Relaxed structures: Cu(111) on Ta-ended TaN(10−11) (tungsten carbide structure)

The metal film is strained to fit the substrate, and the learned potential PET-MAD placed it. DFT then relaxed the substrate's upper half and the film's two nearest planes, with the rest of the film rigid.

The substrate's slab alone (30 N and 30 Ta atoms), relaxed in r2SCAN+rVV10:
60
Lattice="-7.172 2.7372 0 -3.1341 -8.2117 0 0 0 27.4076" pbc="T T F"
N -5.238 -5.844 5.5
N -8.302 -3.107 5.5
N -4.193 -3.107 5.5
N -7.257 -0.37 5.5
N -3.148 -0.37 5.5
N -6.212 2.367 5.5
Ta -3.001 -6.698 5.764
Ta -6.065 -3.96 5.764
Ta -1.956 -3.96 5.764
Ta -5.02 -1.223 5.764
Ta -0.912 -1.223 5.764
Ta -3.975 1.514 5.764
N -7.141 -5.117 7.324
N -3.032 -5.117 7.324
N -6.096 -2.38 7.324
N -1.988 -2.38 7.324
N -5.051 0.358 7.324
N -0.943 0.358 7.324
Ta -5.093 -5.898 7.636
Ta -8.156 -3.161 7.636
Ta -4.048 -3.16 7.636
Ta -7.112 -0.423 7.636
Ta -3.003 -0.423 7.636
Ta -6.067 2.314 7.636
N -9.156 -4.346 9.235
N -5.047 -4.346 9.235
N -8.111 -1.608 9.235
N -4.003 -1.608 9.235
N -7.066 1.129 9.235
N -2.958 1.129 9.235
Ta -7.101 -5.13 9.552
Ta -2.993 -5.13 9.552
Ta -6.057 -2.392 9.552
Ta -1.949 -2.392 9.552
Ta -5.012 0.345 9.552
Ta -0.904 0.345 9.552
N -3.987 -6.318 11.167
N -7.051 -3.58 11.167
N -2.942 -3.58 11.167
N -6.006 -0.843 11.167
N -1.898 -0.843 11.167
N -4.961 1.894 11.167
Ta -9.115 -4.36 11.458
Ta -5.007 -4.36 11.458
Ta -8.071 -1.623 11.458
Ta -3.962 -1.623 11.458
Ta -7.026 1.114 11.458
Ta -2.918 1.114 11.458
N -10.074 -5.562 12.994
N -5.966 -5.562 12.994
N -9.03 -2.825 12.994
N -4.921 -2.825 12.994
N -7.985 -0.087 12.994
N -3.877 -0.087 12.994
Ta -3.967 -6.325 13.332
Ta -7.031 -3.588 13.332
Ta -2.922 -3.588 13.332
Ta -5.986 -0.85 13.332
Ta -1.878 -0.85 13.332
Ta -4.941 1.887 13.332

The strained film alone (48 Cu atoms), relaxed in r2SCAN+rVV10:
48
Lattice="-7.172 2.7372 0 -3.1341 -8.2117 0 0 0 27.4076" pbc="T T F"
Cu -3.334 -6.248 15.596
Cu -5.724 -5.336 15.596
Cu -8.115 -4.423 15.596
Cu -3.746 -3.739 15.596
Cu -6.136 -2.827 15.596
Cu -1.767 -2.142 15.596
Cu -8.527 -1.914 15.596
Cu -4.157 -1.23 15.596
Cu -6.548 -0.318 15.596
Cu -2.179 0.367 15.596
Cu -4.569 1.279 15.596
Cu -6.96 2.192 15.596
Cu -3.858 -7.622 17.619
Cu -6.249 -6.71 17.619
Cu -8.64 -5.797 17.619
Cu -4.27 -5.113 17.619
Cu -6.661 -4.2 17.619
Cu -2.291 -3.516 17.619
Cu -9.051 -3.288 17.619
Cu -4.682 -2.604 17.619
Cu -7.072 -1.691 17.619
Cu -2.703 -1.007 17.619
Cu -5.094 -0.095 17.619
Cu -7.484 0.818 17.619
Cu -4.792 -6.484 19.654
Cu -7.183 -5.572 19.654
Cu -2.814 -4.888 19.654
Cu -9.574 -4.66 19.654
Cu -5.204 -3.975 19.654
Cu -7.595 -3.063 19.654
Cu -3.225 -2.379 19.654
Cu -5.616 -1.466 19.654
Cu -1.246 -0.782 19.654
Cu -8.007 -0.554 19.654
Cu -3.637 0.13 19.654
Cu -6.028 1.043 19.654
Cu -3.336 -6.256 21.71
Cu -5.727 -5.344 21.71
Cu -8.117 -4.431 21.71
Cu -3.748 -3.747 21.71
Cu -6.138 -2.835 21.71
Cu -1.769 -2.151 21.71
Cu -8.529 -1.922 21.71
Cu -4.159 -1.238 21.71
Cu -6.55 -0.326 21.71
Cu -2.181 0.359 21.71
Cu -4.571 1.271 21.71
Cu -6.962 2.183 21.71
